Relaxed point defects in NbMo5 (Cmmm)

Each is one defect in a periodic cell, named by the atoms that it adds and removes. Nearby atoms may have rearranged, and its site needn't be the most stable one. Unless it was free, the lattice is the bulk crystal's, which may come from another functional.

One Nb vacancy (Mo40Nb7), relaxed in r2SCAN:
47
Lattice="-6.7304 -4.7632 4.4872 8.9739 0 4.4872 -2.2435 4.7632 8.9744" pbc="T T T"
Mo 2.208 -0.001 2.216
Mo -4.518 -3.181 4.487
Mo -2.249 -1.615 4.487
Mo 2.246 -1.611 4.493
Nb -0.003 0 4.479
Nb 4.491 0.005 4.478
Mo -6.732 -3.176 6.709
Mo -2.242 -3.157 6.728
Mo 2.241 -3.18 6.749
Mo -4.494 -1.61 6.729
Mo 0.008 -1.607 6.73
Mo 4.483 -1.616 6.732
Mo -2.245 0.002 6.732
Mo 2.24 -0.001 6.727
Mo 6.757 0.003 6.701
Mo -0.005 1.608 6.735
Mo 4.492 1.6 6.733
Mo -4.485 -3.157 8.975
Mo 0.029 -3.178 8.972
Mo -6.734 -1.613 8.965
Mo -2.238 -1.597 8.973
Mo 2.246 -1.648 8.974
Nb -4.492 0.009 8.983
Nb 0 0 8.974
Nb 4.492 -0.009 8.966
Mo -2.246 1.648 8.975
Mo 2.238 1.597 8.976
Mo 6.734 1.613 8.983
Mo -0.029 3.178 8.977
Mo 4.485 3.157 8.973
Mo -4.492 -1.6 11.215
Mo 0.005 -1.608 11.214
Mo -6.757 -0.003 11.247
Mo -2.24 0.001 11.222
Mo 2.245 -0.002 11.217
Mo -4.483 1.616 11.217
Mo -0.008 1.607 11.219
Mo 4.494 1.61 11.219
Mo -2.241 3.18 11.199
Mo 2.242 3.157 11.221
Mo 6.732 3.176 11.24
Nb -4.491 -0.005 13.471
Nb 0.003 0 13.47
Mo -2.246 1.611 13.456
Mo 2.249 1.615 13.461
Mo 4.518 3.181 13.462
Mo -2.208 0.001 15.732

One Mo vacancy (Mo39Nb8), relaxed in r2SCAN:
47
Lattice="-6.7304 -4.7632 4.4872 8.9739 0 4.4872 -2.2435 4.7632 8.9744" pbc="T T T"
Mo 2.25 0.001 2.245
Nb 0.004 0.048 4.419
Mo -4.486 -3.15 4.51
Mo -2.233 -1.59 4.482
Mo 2.234 -1.6 4.489
Nb 4.483 0.001 4.488
Nb -6.725 -4.719 4.562
Mo -2.236 -3.162 6.734
Mo 2.242 -3.166 6.745
Mo -4.514 -1.625 6.731
Mo -0.008 -1.597 6.72
Mo 4.495 -1.6 6.724
Mo -2.247 -0.008 6.721
Mo 2.236 -0.007 6.731
Mo 6.724 0 6.729
Mo -0.004 1.602 6.717
Mo 4.483 1.604 6.727
Mo -4.494 -3.149 8.953
Mo 0.006 -3.148 8.992
Mo -6.733 -1.6 8.976
Mo -2.24 -1.6 8.975
Mo 2.241 -1.605 8.967
Nb -4.49 -0.003 8.971
Nb 0.005 -0.001 8.97
Nb 4.479 -0.009 8.98
Mo -2.243 1.615 8.973
Mo 2.239 1.614 8.97
Mo 6.729 1.615 8.957
Mo -0.007 3.165 8.974
Mo 4.49 3.157 8.975
Mo -4.481 -1.609 11.223
Mo 0.03 -1.626 11.215
Mo -6.74 -0.003 11.216
Mo -2.232 -0.002 11.217
Mo 2.244 -0.037 11.219
Mo -4.493 1.594 11.223
Mo 0.003 1.596 11.218
Mo 4.494 1.605 11.215
Mo -2.244 3.153 11.217
Mo 2.239 3.151 11.217
Mo 6.73 3.161 11.229
Nb -4.485 0.005 13.46
Nb 0.004 -0.003 13.461
Mo -2.237 1.613 13.464
Mo 2.246 1.614 13.464
Mo 4.496 3.168 13.462
Mo -2.236 0.004 15.715
